Relaxed crystal structures

CaV3O8 (C2/m), relaxed in r2SCAN:
{"group": "C2/m", "cell": {"a": 8.39, "b": 5.61, "c": 6.772, "beta": 90.85}, "sites": [["Ca", "2a", 0, 0, 0], ["V", "2c", 0, 0, 0.5], ["V", "4i", 0.3628, 0, 0.726], ["O", "4i", 0.2168, 0, 0.544], ["O", "4i", 0.2797, 0, 0.9431], ["O", "8j", 0.0239, 0.2402, 0.2907]]}

CaV3O8 (P21/m), relaxed in r2SCAN:
{"group": "P2_1/m", "cell": {"a": 7.18, "b": 3.627, "c": 12.09, "beta": 107.36}, "sites": [["Ca", "2e", 0.4938, 0.25, 0.6886], ["V", "2e", 0.856, 0.25, 0.5367], ["V", "2e", 0.1964, 0.25, 0.0795], ["V", "2e", 0.0528, 0.25, 0.8049], ["O", "2e", 0.0673, 0.25, 0.4618], ["O", "2e", 0.8758, 0.25, 0.9239], ["O", "2e", 0.8123, 0.25, 0.6732], ["O", "2e", 0.4054, 0.25, 0.1866], ["O", "2e", 0.636, 0.25, 0.4394], ["O", "2e", 0.2529, 0.25, 0.9533], ["O", "2e", 0.1941, 0.25, 0.7218], ["O", "2e", 0.9979, 0.25, 0.1699]]}

CaV3O8 (P21/m), relaxed in r2SCANh:
{"group": "P2_1/m", "cell": {"a": 7.166, "b": 3.618, "c": 12.078, "beta": 107.28}, "sites": [["Ca", "2e", 0.4941, 0.25, 0.6872], ["V", "2e", 0.8555, 0.25, 0.5374], ["V", "2e", 0.1968, 0.25, 0.0802], ["V", "2e", 0.0544, 0.25, 0.8056], ["O", "2e", 0.069, 0.25, 0.465], ["O", "2e", 0.8748, 0.25, 0.9227], ["O", "2e", 0.816, 0.25, 0.6725], ["O", "2e", 0.4038, 0.25, 0.1873], ["O", "2e", 0.6368, 0.25, 0.4393], ["O", "2e", 0.2538, 0.25, 0.9558], ["O", "2e", 0.1981, 0.25, 0.7247], ["O", "2e", 0.9972, 0.25, 0.1685]]}

LiU3O8 (Amm2), relaxed in r2SCAN:
{"group": "Amm2", "cell": {"a": 4.204, "b": 11.936, "c": 6.837}, "sites": [["Li", "2a", 0, 0, 0], ["U", "2b", 0.5, 0, 0.3532], ["U", "4e", 0.5, 0.1786, 0.875], ["O", "2a", 0, 0, 0.3036], ["O", "2b", 0.5, 0, 0.9606], ["O", "4d", 0, 0.1588, 0.8877], ["O", "4e", 0.5, 0.1261, 0.5761], ["O", "4e", 0.5, 0.1673, 0.2026]]}

ZnV3O8 (Iba2), relaxed in r2SCAN:
{"group": "Iba2", "cell": {"a": 9.826, "b": 14.29, "c": 8.397}, "sites": [["Zn", "8c", 0.1727, 0.1564, 0], ["V", "8c", 0.0556, 0.2979, 0.6942], ["V", "8c", 0.1591, 0.1504, 0.384], ["V", "8c", 0.1676, 0.4776, 0.1889], ["O", "8c", 0.0105, 0.1101, 0.4354], ["O", "8c", 0.0178, 0.4202, 0.6827], ["O", "8c", 0.0882, 0.2333, 0.2048], ["O", "8c", 0.1446, 0.2617, 0.5313], ["O", "8c", 0.1502, 0.2733, 0.8569], ["O", "8c", 0.2289, 0.4227, 0.0292], ["O", "8c", 0.2248, 0.0815, 0.2002], ["O", "8c", 0.2169, 0.42, 0.3458]]}
